Relaxed point defects in CuLiP2N4 (C2221)

Each is one defect in a periodic cell, named by the atoms that it adds and removes. Nearby atoms may have rearranged, and its site needn't be the most stable one. Unless it was free, the lattice is the bulk crystal's, which may come from another functional.

Cu in place of one N atom (Cu17Li16N63P32, charge -3, atomic moments summing to 0.8 μB), loosely relaxed in r2SCAN:
128
Lattice="6.9865 -6.9604 -6.3573 6.9865 6.9604 -6.3573 6.9865 -6.9604 6.3573" pbc="T T T"
P 13.954 -1.369 -11.115
N 12.717 -0.302 -10.852
N 14.27 -2.247 -9.787
N 10.794 1.264 -9.807
Cu 12.488 -3.427 -9.541
P 11.808 0.013 -9.536
N 10.783 -1.23 -9.267
N 9.209 3.669 -8.258
Li 10.625 -4.609 -8.249
N 16.217 -3.259 -8.222
N 9.231 -3.108 -8.245
N 12.737 0.306 -8.229
Li 14.033 -1.306 -7.999
Li 17.499 -4.907 -7.935
P 10.513 -2.114 -7.929
Li 10.427 2.04 -7.936
N 11.827 -3.062 -7.688
N 13.701 -4.682 -6.669
N 10.202 -1.241 -6.608
Cu 8.729 -3.962 -6.36
Cu 15.471 -3.513 -6.355
Cu 12.003 -0.008 -6.357
Cu 8.457 3.485 -6.365
Cu 11.962 -6.989 -6.314
P 16.142 -6.961 -6.338
Cu 18.951 -6.963 -6.336
P 12.729 -3.354 -6.299
P 9.193 -0.001 -6.318
P 10.331 -5.519 -6.244
N 13.854 -2.105 -6.207
N 17.164 -5.713 -6.072
N 10.204 1.261 -6.05
N 8.244 -7.364 -5.04
N 15.231 -7.271 -5.026
N 11.987 -3.484 -4.967
N 8.212 -0.272 -5.037
Li 13.57 -5.456 -4.785
P 17.466 -4.807 -4.766
Li 10.549 -2.182 -4.765
P 14.025 -1.305 -4.806
Li 6.95 1.364 -4.779
P 10.487 2.17 -4.753
P 13.959 -8.285 -4.747
Li 7.161 -5.581 -4.75
P 6.929 -1.296 -4.731
N 16.201 -3.8 -4.505
N 8.964 -3.291 -4.539
N 12.743 -0.281 -4.485
N 5.679 -0.233 -4.506
N 9.216 3.192 -4.499
N 12.7 -7.31 -4.433
Cu 10.239 -4.684 -4.265
N 14.274 -9.233 -3.466
N 14.362 -2.19 -3.494
N 10.769 1.26 -3.453
Cu 9.133 -6.788 -3.321
N 7.06 -2.084 -3.314
Cu 12.498 -10.413 -3.157
Cu 15.981 -6.941 -3.204
Cu 5.459 -3.506 -3.177
P 15.247 -3.508 -3.211
P 8.188 -3.303 -3.203
P 4.794 -0.013 -3.159
Cu 8.983 -0.016 -3.178
P 11.78 -0.008 -3.191
P 8.301 3.449 -3.175
Cu 12.258 -3.983 -3.1
P 11.853 -7.056 -3.025
N 10.977 -5.778 -2.968
N 10.872 -8.382 -2.9
N 14.224 -4.766 -2.903
N 7.26 -4.67 -2.901
N 3.803 -1.302 -2.888
N 10.782 -1.254 -2.894
N 7.299 2.18 -2.936
N 5.739 0.283 -1.865
N 12.939 -6.941 -1.802
N 9.111 -3.072 -1.832
N 12.627 0.337 -1.849
P 10.491 -9.197 -1.577
P 14.003 -5.713 -1.587
P 7.01 -5.603 -1.606
P 3.479 -2.26 -1.608
P 10.448 -2.144 -1.587
Li 13.783 -1.468 -1.64
P 6.982 1.335 -1.581
Li 14.211 -8.433 -1.537
Li 10.294 -4.799 -1.505
Li 6.972 -1.311 -1.527
N 8.292 -6.617 -1.36
N 11.742 -10.241 -1.272
N 15.36 -6.609 -1.314
N 4.736 -3.278 -1.307
N 11.689 -3.193 -1.289
N 8.248 0.291 -1.301
N 13.731 -11.716 -0.265
N 10.164 -8.249 -0.289
N 6.695 -4.753 -0.252
N 13.627 -4.794 -0.289
N 3.11 -1.449 -0.276
N 10.189 -1.248 -0.251
P 2.1 -0.153 -0.075
P 12.696 -10.459 0.031
P 9.18 -6.956 -0.031
Cu 11.978 -7.033 -0.038
P 5.672 -3.499 0.007
P 12.63 -3.528 -0.006
Cu 8.465 -3.44 0.021
N 13.606 -9.161 0.321
N 10.205 -5.711 0.261
N 13.64 -2.273 0.286
N 6.652 -2.209 0.27
N 11.747 -10.759 1.327
N 8.276 -7.187 1.304
N 4.773 -3.779 1.337
N 11.749 -3.808 1.344
Li 10.468 -9.09 1.586
Li 7.013 -5.591 1.605
P 10.479 -4.835 1.584
Li 3.501 -2.097 1.604
Li 10.477 -2.12 1.599
N 9.218 -3.798 1.852
N 10.748 -5.733 2.901
Cu 8.981 -7.019 3.217
P 8.318 -3.499 3.187
N 7.358 -4.794 3.484
P 6.982 -5.705 4.781
N 8.067 -6.921 5.009

Cu in place of one P atom (Cu17Li16N64P31, charge -4), loosely relaxed in r2SCAN:
128
Lattice="6.9865 -6.9604 -6.3573 6.9865 6.9604 -6.3573 6.9865 -6.9604 6.3573" pbc="T T T"
P 13.973 -1.309 -11.126
N 12.706 -0.29 -10.864
N 14.255 -2.222 -9.827
N 10.815 1.278 -9.815
P 11.8 -0.002 -9.542
N 10.788 -1.263 -9.28
N 9.177 -3.125 -8.184
N 16.103 -3.146 -8.223
N 12.727 0.241 -8.228
N 9.236 3.772 -8.222
Li 17.291 -4.926 -8.006
Li 10.57 2.184 -8.009
Li 10.39 -4.776 -7.886
P 10.466 -2.13 -7.935
Li 14.01 -1.417 -7.948
N 11.724 -3.189 -7.672
N 13.667 -4.735 -6.633
N 10.217 -1.212 -6.641
P 9.16 -6.962 -6.351
Cu 11.957 -6.914 -6.362
Cu 18.951 -6.901 -6.368
P 12.644 -3.483 -6.357
Cu 11.989 -0.012 -6.363
Cu 8.493 3.443 -6.364
Cu 15.456 -3.477 -6.34
P 9.242 0.126 -6.297
N 10.363 1.381 -6.21
N 10.146 -5.682 -6.079
N 17.151 -5.717 -6.082
Cu 8.352 -3.095 -6.092
N 13.668 -2.234 -6.083
N 6.705 4.738 -6.068
N 15.244 -7.255 -5.019
N 8.252 -7.249 -5.03
N 11.734 -3.773 -5.038
N 8.497 0.013 -4.971
P 13.973 -8.285 -4.769
Li 13.973 -5.59 -4.768
Li 6.987 -5.538 -4.768
P 10.455 -4.786 -4.751
P 17.492 -4.785 -4.786
Li 10.265 -2.01 -4.753
Cu 6.985 -1.381 -4.769
P 13.973 -1.336 -4.768
Li 6.984 1.203 -4.768
P 10.537 2.185 -4.811
N 5.472 0.009 -4.566
N 12.702 -7.256 -4.518
N 16.212 -3.774 -4.5
N 12.704 -0.329 -4.513
N 9.247 3.2 -4.497
N 9.214 -3.782 -4.438
N 10.797 -5.717 -3.455
N 14.279 -2.234 -3.454
N 10.884 1.3 -3.504
N 14.24 -9.173 -3.448
Cu 5.622 -3.098 -3.443
P 11.807 -6.978 -3.175
Cu 8.996 -6.904 -3.168
Cu 15.989 -6.916 -3.176
Cu 12.492 -3.478 -3.197
P 15.304 -3.483 -3.18
P 11.764 -0.014 -3.207
P 4.731 0.124 -3.239
Cu 5.481 3.445 -3.173
P 8.276 3.467 -3.208
P 15.268 -10.416 -3.144
Cu 8.715 -0.576 -3.108
P 8.331 -3.537 -3.033
N 7.427 -2.276 -3.042
N 10.807 -8.249 -2.904
N 7.417 -4.904 -2.906
N 14.28 -4.734 -2.904
N 10.747 -1.271 -2.894
N 3.754 -1.211 -2.894
N 7.276 2.218 -2.917
N 12.74 -6.664 -1.882
N 12.723 0.205 -1.912
N 5.65 0.368 -1.86
N 9.41 -3.406 -1.795
P 10.457 -9.17 -1.6
Li 14.148 -8.284 -1.645
P 7.004 -5.697 -1.586
P 13.999 -5.642 -1.573
P 10.503 -2.209 -1.58
P 3.507 -2.13 -1.601
Li 13.936 -1.417 -1.589
P 6.961 1.318 -1.607
Li 10.657 -4.926 -1.531
Li 6.812 -1.324 -1.535
N 11.551 -10.366 -1.386
N 4.797 -3.125 -1.354
N 8.237 -6.756 -1.268
N 15.31 -6.592 -1.321
N 11.844 -3.146 -1.314
N 8.22 0.296 -1.298
N 13.542 -11.866 -0.274
N 10.213 -8.231 -0.285
N 6.675 -4.75 -0.297
N 13.683 -4.742 -0.263
N 3.185 -1.264 -0.255
N 10.152 -1.289 -0.275
P 12.63 -10.497 -0.147
N 13.534 -9.236 -0.138
Cu 12.243 -7.534 -0.077
P 9.195 -6.975 0.027
P 5.692 -3.456 -0.035
Cu 8.493 -3.518 -0.009
P 12.684 -3.493 0.028
P 9.153 -0.017 -0.005
N 10.075 -5.661 0.325
N 6.72 -2.214 0.267
N 11.747 -10.742 1.257
N 8.255 -7.287 1.333
N 11.713 -3.761 1.317
N 4.785 -3.691 1.295
Li 10.703 -8.966 1.573
Li 6.986 -5.602 1.589
P 10.422 -4.774 1.631
Li 3.505 -2.106 1.592
Li 10.469 -2.105 1.586
N 9.189 -3.691 1.882
N 10.598 -5.579 3.03
Cu 8.97 -6.972 3.182
Cu 5.482 -3.521 3.187
N 7.298 -4.75 3.474
P 6.97 -5.697 4.763
N 8.234 -6.72 5.048

Cu in place of one P atom (Cu17Li16N64P31, charge -3, atomic moments summing to 0.9 μB), loosely relaxed in r2SCAN:
128
Lattice="6.9865 -6.9604 -6.3573 6.9865 6.9604 -6.3573 6.9865 -6.9604 6.3573" pbc="T T T"
P 13.973 -1.308 -11.126
N 12.708 -0.283 -10.866
N 14.253 -2.221 -9.826
N 10.818 1.286 -9.816
P 11.8 0.003 -9.542
N 10.788 -1.259 -9.278
N 9.177 -3.132 -8.187
N 16.101 -3.15 -8.223
N 12.727 0.253 -8.228
N 9.234 3.769 -8.219
Li 17.291 -4.92 -8.002
Li 10.557 2.173 -7.998
Li 10.403 -4.787 -7.896
P 10.468 -2.135 -7.939
Li 14.009 -1.407 -7.95
N 11.726 -3.191 -7.675
N 13.666 -4.738 -6.632
N 10.214 -1.225 -6.638
P 9.16 -6.958 -6.352
Cu 11.954 -6.918 -6.355
Cu 18.953 -6.909 -6.365
P 12.647 -3.481 -6.36
Cu 11.989 -0.008 -6.36
Cu 8.494 3.448 -6.363
Cu 15.45 -3.48 -6.339
P 9.238 0.104 -6.307
N 10.34 1.363 -6.194
N 10.143 -5.674 -6.079
N 17.152 -5.713 -6.082
Cu 8.324 -3.133 -6.107
N 13.666 -2.229 -6.085
N 6.708 4.738 -6.068
N 15.242 -7.254 -5.024
N 8.251 -7.242 -5.029
N 11.732 -3.765 -5.039
N 8.457 -0.04 -4.996
P 13.973 -8.285 -4.769
Li 13.973 -5.591 -4.768
Li 6.987 -5.541 -4.769
P 10.457 -4.785 -4.751
P 17.489 -4.785 -4.785
Li 10.366 -2.051 -4.762
Cu 6.987 -1.452 -4.767
P 13.973 -1.332 -4.769
Li 6.984 1.214 -4.769
P 10.525 2.18 -4.805
N 12.703 -7.255 -4.513
N 16.215 -3.766 -4.498
N 12.703 -0.323 -4.504
N 5.511 -0.042 -4.543
N 9.238 3.195 -4.496
N 9.214 -3.769 -4.44
N 10.795 -5.713 -3.455
N 14.282 -2.229 -3.453
N 10.862 1.294 -3.495
N 14.245 -9.175 -3.449
Cu 5.653 -3.133 -3.43
P 15.273 -10.42 -3.152
P 11.805 -6.976 -3.174
Cu 8.993 -6.912 -3.171
Cu 15.992 -6.92 -3.182
Cu 12.498 -3.48 -3.198
P 15.301 -3.481 -3.177
P 11.764 -0.007 -3.198
P 4.734 0.104 -3.231
Cu 5.48 3.449 -3.174
P 8.27 3.466 -3.208
N 7.436 -2.239 -3.052
Cu 8.726 -0.542 -3.139
P 8.348 -3.521 -3.035
N 10.802 -8.246 -2.909
N 7.383 -4.849 -2.898
N 14.28 -4.737 -2.905
N 10.746 -1.268 -2.886
N 3.757 -1.224 -2.899
N 7.274 2.212 -2.918
N 12.736 -6.667 -1.876
N 12.715 0.226 -1.895
N 5.651 0.356 -1.855
N 9.405 -3.391 -1.79
Li 14.146 -8.279 -1.666
P 10.445 -9.167 -1.61
P 7.001 -5.683 -1.583
P 14.003 -5.644 -1.574
P 10.515 -2.207 -1.57
P 3.505 -2.135 -1.598
Li 13.937 -1.408 -1.588
P 6.957 1.316 -1.607
Li 10.658 -4.92 -1.535
Li 6.815 -1.317 -1.513
N 11.557 -10.35 -1.389
N 4.797 -3.133 -1.351
N 8.245 -6.734 -1.285
N 15.309 -6.605 -1.326
N 11.847 -3.149 -1.315
N 8.224 0.294 -1.304
N 13.576 -11.81 -0.283
N 10.214 -8.228 -0.293
N 6.676 -4.75 -0.286
N 13.686 -4.749 -0.261
N 3.185 -1.26 -0.259
N 10.157 -1.286 -0.271
P 12.613 -10.481 -0.144
N 13.525 -9.199 -0.125
Cu 12.233 -7.504 -0.045
P 9.196 -6.967 0.018
P 5.687 -3.46 -0.028
Cu 8.489 -3.513 -0.003
P 12.691 -3.495 0.028
P 9.155 -0.016 -0.005
N 10.098 -5.666 0.315
N 6.715 -2.216 0.269
N 11.746 -10.728 1.26
N 8.255 -7.282 1.323
N 11.722 -3.765 1.316
N 4.774 -3.702 1.298
Li 10.601 -9.008 1.582
Li 6.986 -5.602 1.589
P 10.434 -4.78 1.625
Li 3.497 -2.108 1.589
Li 10.477 -2.108 1.589
N 9.199 -3.701 1.879
N 10.619 -5.596 3.014
Cu 8.97 -6.968 3.18
Cu 5.485 -3.516 3.18
N 7.297 -4.75 3.463
P 6.973 -5.683 4.76
N 8.233 -6.708 5.048

P in place of one Li atom (Cu16Li15N64P33, charge +2), loosely relaxed in r2SCAN:
128
Lattice="6.9865 -6.9604 -6.3573 6.9865 6.9604 -6.3573 6.9865 -6.9604 6.3573" pbc="T T T"
P 14.021 -1.435 -11.126
N 12.982 -0.086 -10.727
N 14.266 -2.251 -9.782
N 10.82 1.307 -9.807
P 11.794 0.066 -9.467
N 10.875 -1.259 -9.324
N 9.225 -3.174 -8.249
N 16.189 -3.206 -8.213
N 9.214 3.766 -8.226
N 12.674 0.316 -8.132
Li 17.492 -4.852 -7.951
Li 10.475 -4.84 -7.962
P 10.502 -2.165 -7.984
Li 13.934 -1.404 -7.922
Li 10.464 2.116 -7.935
N 11.755 -3.197 -7.697
N 10.19 -1.247 -6.682
N 13.662 -4.761 -6.63
P 16.167 -6.964 -6.35
Cu 8.45 -3.474 -6.375
P 12.661 -3.491 -6.37
Cu 15.448 -3.498 -6.358
P 9.165 0.002 -6.379
Cu 8.491 3.392 -6.392
Cu 18.993 -6.942 -6.303
Cu 11.934 -0.022 -6.307
N 10.112 -5.676 -6.082
N 17.201 -5.714 -6.08
N 13.662 -2.227 -6.086
N 10.163 1.276 -6.096
N 8.363 -7.47 -5.084
N 11.73 -3.768 -5.054
N 8.263 -0.295 -5.052
N 15.248 -7.249 -5.029
P 13.968 -8.263 -4.759
Li 13.979 -5.585 -4.774
P 10.467 -4.776 -4.78
P 17.474 -4.775 -4.79
Li 10.501 -2.073 -4.793
P 6.976 -1.292 -4.796
P 13.96 -1.329 -4.767
Li 6.991 1.373 -4.777
P 10.47 2.162 -4.77
N 12.695 -7.236 -4.487
N 16.196 -3.776 -4.507
N 9.211 -3.724 -4.481
N 5.72 -0.264 -4.519
N 12.695 -0.303 -4.494
N 9.194 3.187 -4.503
P 7.364 -5.765 -4.354
N 14.264 -9.177 -3.455
N 10.729 -5.691 -3.461
N 7.26 -2.19 -3.454
N 14.268 -2.222 -3.451
N 10.776 1.263 -3.457
Cu 12.48 -10.415 -3.198
Cu 8.983 -6.973 -3.219
P 11.77 -6.945 -3.18
Cu 15.981 -6.944 -3.183
Cu 5.511 -3.495 -3.209
Cu 12.477 -3.496 -3.195
P 15.277 -3.485 -3.19
P 8.319 -3.374 -3.177
P 4.801 -0.007 -3.196
Cu 8.989 0.007 -3.183
P 11.778 -0.006 -3.179
Cu 5.489 3.432 -3.196
P 8.299 3.43 -3.165
N 3.817 -1.298 -2.953
N 10.692 -8.174 -2.909
N 7.222 -4.727 -2.854
N 14.267 -4.748 -2.92
N 10.772 -1.272 -2.906
N 7.286 2.182 -2.906
N 12.679 -6.655 -1.861
N 5.714 0.272 -1.87
N 12.703 0.277 -1.871
N 9.185 -3.166 -1.84
P 10.454 -9.121 -1.595
Li 13.963 -8.331 -1.601
P 13.964 -5.642 -1.604
Li 10.453 -4.849 -1.582
P 3.513 -2.183 -1.633
P 10.485 -2.156 -1.582
Li 6.977 -1.359 -1.582
Li 13.95 -1.377 -1.608
P 6.981 1.29 -1.584
P 6.954 -5.661 -1.469
N 11.739 -10.106 -1.358
N 8.247 -6.667 -1.333
N 15.229 -6.672 -1.338
N 4.772 -3.215 -1.336
N 11.719 -3.224 -1.335
N 8.256 0.273 -1.309
N 13.636 -11.65 -0.392
N 10.153 -8.232 -0.277
N 13.685 -4.723 -0.285
N 3.253 -1.251 -0.33
N 10.216 -1.258 -0.258
N 6.7 -4.715 -0.22
P 2.228 -0.021 -0.084
P 12.657 -10.417 -0.041
P 9.164 -6.973 0.011
Cu 11.954 -6.941 -0.007
P 5.659 -3.454 0.014
P 12.618 -3.511 -0.012
Cu 8.461 -3.444 0.014
Cu 5.012 -0.038 -0.01
N 13.673 -9.165 0.259
N 10.155 -5.703 0.266
N 6.661 -2.187 0.271
N 13.534 -2.175 0.279
N 11.736 -10.701 1.282
N 8.228 -7.252 1.307
N 11.732 -3.805 1.314
N 4.735 -3.75 1.317
Li 10.462 -9.072 1.562
Li 6.977 -5.609 1.603
P 10.458 -4.813 1.589
Li 3.466 -2.108 1.565
Li 10.448 -2.14 1.573
N 9.212 -3.76 1.843
N 10.758 -5.712 2.908
Cu 8.991 -6.95 3.158
P 8.293 -3.48 3.158
N 7.31 -4.767 3.402
P 6.97 -5.64 4.724
N 8.227 -6.694 5.029

P in place of one Li atom (Cu16Li15N64P33, charge +1, atomic moments summing to 0.8 μB), loosely relaxed in r2SCAN:
128
Lattice="6.9865 -6.9604 -6.3573 6.9865 6.9604 -6.3573 6.9865 -6.9604 6.3573" pbc="T T T"
P 14.037 -1.439 -11.154
N 12.979 -0.102 -10.758
N 14.244 -2.265 -9.796
N 10.824 1.288 -9.826
P 11.819 0.052 -9.493
N 10.879 -1.266 -9.321
N 9.217 -3.17 -8.246
N 16.186 -3.2 -8.223
N 9.224 3.77 -8.232
N 12.681 0.325 -8.146
Li 17.494 -4.843 -7.956
P 10.5 -2.167 -7.984
Li 10.494 2.112 -7.952
Li 10.449 -4.853 -7.942
Li 13.949 -1.39 -7.936
N 11.744 -3.208 -7.694
N 10.195 -1.247 -6.68
N 13.658 -4.763 -6.629
P 16.172 -6.961 -6.351
Cu 8.457 -3.5 -6.361
P 12.65 -3.497 -6.367
Cu 15.444 -3.499 -6.364
P 9.176 0.007 -6.382
Cu 8.492 3.382 -6.412
Cu 19.021 -6.932 -6.283
Cu 11.945 -0.026 -6.317
N 10.097 -5.691 -6.061
N 17.194 -5.704 -6.093
N 13.653 -2.23 -6.084
N 10.175 1.279 -6.102
N 8.43 -7.664 -5.165
N 11.717 -3.77 -5.054
N 8.268 -0.283 -5.058
N 15.252 -7.246 -5.03
P 13.97 -8.258 -4.76
Li 13.981 -5.587 -4.773
P 10.453 -4.786 -4.768
P 17.483 -4.778 -4.796
Li 10.495 -2.08 -4.788
P 6.977 -1.279 -4.804
P 13.956 -1.338 -4.761
Li 6.999 1.387 -4.779
P 10.467 2.17 -4.773
N 12.705 -7.226 -4.484
N 16.198 -3.78 -4.509
N 9.207 -3.721 -4.455
N 12.695 -0.307 -4.492
N 5.73 -0.238 -4.528
N 9.174 3.169 -4.511
P 7.43 -5.752 -4.238
N 14.265 -9.172 -3.455
N 7.26 -2.164 -3.459
N 10.78 1.267 -3.462
N 10.757 -5.681 -3.444
N 14.258 -2.237 -3.447
Cu 12.471 -10.397 -3.204
Cu 8.995 -6.965 -3.181
P 11.776 -6.944 -3.177
Cu 16.001 -6.943 -3.186
Cu 12.472 -3.504 -3.193
P 15.281 -3.491 -3.19
Cu 5.467 -3.434 -3.235
P 8.298 -3.361 -3.16
P 4.807 -0.005 -3.204
Cu 8.992 0.012 -3.183
P 11.781 -0.001 -3.175
Cu 5.483 3.434 -3.194
P 8.286 3.435 -3.171
N 3.837 -1.311 -2.988
N 10.704 -8.175 -2.91
N 14.273 -4.756 -2.921
N 10.774 -1.268 -2.9
N 7.286 2.179 -2.901
N 7.2 -4.669 -2.804
N 12.694 -6.671 -1.859
N 5.718 0.27 -1.876
N 12.702 0.286 -1.868
N 9.167 -3.142 -1.824
P 3.533 -2.18 -1.653
P 10.454 -9.117 -1.6
Li 13.977 -8.332 -1.601
P 13.968 -5.648 -1.604
Li 10.421 -4.851 -1.576
P 10.48 -2.154 -1.577
Li 6.972 -1.357 -1.58
Li 13.951 -1.372 -1.596
P 6.978 1.288 -1.584
P 6.952 -5.645 -1.452
N 11.735 -10.105 -1.358
N 8.222 -6.666 -1.284
N 15.241 -6.67 -1.34
N 4.779 -3.216 -1.338
N 11.694 -3.244 -1.335
N 8.254 0.27 -1.307
N 13.652 -11.627 -0.411
N 3.314 -1.213 -0.39
N 10.149 -8.233 -0.277
N 13.68 -4.728 -0.29
N 10.22 -1.254 -0.254
N 6.679 -4.717 -0.188
P 2.218 -0.052 -0.079
P 12.666 -10.417 -0.046
P 9.155 -6.978 0.026
Cu 11.947 -6.944 -0.015
P 12.606 -3.518 -0.015
P 5.65 -3.445 0.021
Cu 8.452 -3.441 0.025
Cu 5.017 -0.025 -0.002
N 13.67 -9.153 0.256
N 10.148 -5.71 0.281
N 6.659 -2.182 0.273
N 13.487 -2.182 0.267
N 11.737 -10.7 1.271
N 8.237 -7.275 1.332
N 11.729 -3.824 1.315
N 4.712 -3.722 1.318
Li 10.46 -9.082 1.547
Li 3.365 -2.068 1.533
Li 6.979 -5.623 1.61
P 10.455 -4.817 1.599
Li 10.468 -2.143 1.574
N 9.216 -3.755 1.848
N 10.755 -5.713 2.919
Cu 8.993 -6.966 3.168
P 8.289 -3.479 3.158
N 7.31 -4.766 3.391
P 6.975 -5.633 4.725
N 8.235 -6.68 5.02

P in place of one Cu atom (Cu15Li16N64P33, charge +2), loosely relaxed in r2SCAN:
128
Lattice="6.9865 -6.9604 -6.3573 6.9865 6.9604 -6.3573 6.9865 -6.9604 6.3573" pbc="T T T"
P 13.977 -1.316 -11.119
N 12.75 -0.255 -10.847
N 14.28 -2.208 -9.803
Cu 12.467 -3.451 -9.551
P 15.276 -3.481 -9.521
P 11.797 0.004 -9.536
N 10.806 -1.277 -9.278
N 9.232 -3.216 -8.229
N 16.193 -3.207 -8.206
N 12.689 0.309 -8.202
N 9.22 3.82 -8.188
Li 10.483 -4.781 -8.059
Li 17.477 -4.856 -7.951
P 10.484 -2.162 -7.957
Li 13.953 -1.361 -7.941
Li 10.496 2.079 -7.947
N 11.75 -3.194 -7.666
N 13.591 -4.809 -6.584
N 10.173 -1.27 -6.642
Cu 8.486 -3.513 -6.384
P 9.17 -0.004 -6.364
Cu 11.961 -0.002 -6.356
Cu 8.515 3.519 -6.351
Cu 18.938 -6.965 -6.347
P 12.665 -3.47 -6.349
Cu 15.478 -3.411 -6.325
N 10.352 -5.779 -6.124
N 17.13 -5.701 -6.103
N 6.689 -2.227 -6.087
N 13.702 -2.239 -6.084
N 10.167 1.269 -6.093
N 6.687 4.771 -6.082
N 8.33 -7.294 -5.059
N 15.248 -7.265 -5.018
N 11.767 -3.747 -5.016
N 8.272 -0.3 -5.034
Li 6.986 -5.574 -4.774
P 17.452 -4.813 -4.778
Li 10.461 -2.094 -4.782
P 7.019 -1.335 -4.777
P 13.974 -1.312 -4.768
Li 7.023 1.373 -4.758
P 10.471 2.157 -4.772
P 13.976 -8.27 -4.697
Li 14.009 -5.605 -4.693
P 10.546 -4.778 -4.715
N 9.211 -3.851 -4.547
N 16.193 -3.781 -4.474
N 5.773 -0.276 -4.48
N 12.691 -0.306 -4.509
N 9.201 3.191 -4.488
N 12.826 -7.242 -4.25
N 17.765 -5.705 -3.461
N 7.319 -2.241 -3.468
N 10.774 1.261 -3.455
N 14.283 -9.22 -3.431
N 10.795 -5.708 -3.441
N 14.282 -2.202 -3.443
P 4.742 -0.012 -3.284
Cu 9.01 -6.979 -3.163
Cu 15.983 -6.95 -3.159
Cu 5.518 -3.546 -3.211
P 8.308 -3.518 -3.198
P 15.271 -3.474 -3.165
Cu 12.498 -3.448 -3.162
Cu 8.978 -0.011 -3.154
P 11.775 -0.01 -3.19
P 11.817 -6.958 -3.076
N 3.794 -1.303 -3.01
N 10.774 -8.209 -2.862
N 7.292 -4.766 -2.918
N 14.278 -4.728 -2.857
N 10.767 -1.272 -2.916
N 7.253 2.219 -2.875
N 9.234 -3.222 -1.89
N 12.697 0.275 -1.867
N 5.546 0.34 -1.847
N 12.644 -6.585 -1.727
P 3.556 -2.213 -1.708
P 10.472 -9.134 -1.569
Li 13.952 -8.32 -1.586
P 6.983 -5.644 -1.585
Li 10.532 -4.857 -1.589
P 10.482 -2.174 -1.597
Li 7.071 -1.463 -1.591
Li 13.925 -1.382 -1.596
P 6.983 1.339 -1.562
P 13.969 -5.623 -1.534
N 4.805 -3.183 -1.354
N 11.742 -10.159 -1.319
N 8.236 -6.684 -1.323
N 15.223 -6.677 -1.31
N 11.762 -3.182 -1.313
N 8.179 0.253 -1.309
N 3.421 -1.065 -0.432
N 13.673 -11.711 -0.282
N 6.708 -4.708 -0.274
N 10.152 -1.275 -0.288
N 10.156 -8.242 -0.249
N 13.728 -4.698 -0.225
P 4.811 0.059 -0.193
P 12.659 -10.447 -0.004
P 9.156 -6.961 -0.008
P 5.685 -3.458 0.012
Cu 8.485 -3.548 -0.043
P 12.675 -3.464 0.012
P 2.147 0.018 -0.04
P 9.147 -0.018 0.008
Cu 11.938 -6.96 0.077
N 10.158 -5.685 0.239
N 6.606 -2.138 0.297
N 11.735 -10.746 1.306
N 8.235 -7.234 1.309
N 4.736 -3.76 1.304
N 11.737 -3.757 1.314
Li 10.457 -9.12 1.544
P 10.464 -4.779 1.544
Li 6.958 -5.594 1.572
Li 10.447 -2.101 1.58
Li 3.494 -2.126 1.669
N 9.204 -3.766 1.84
N 10.742 -5.709 2.852
Cu 8.953 -6.905 3.144
Cu 5.492 -3.481 3.173
P 8.303 -3.504 3.171
N 7.297 -4.776 3.434
P 6.952 -5.641 4.75
N 8.256 -6.66 5.021
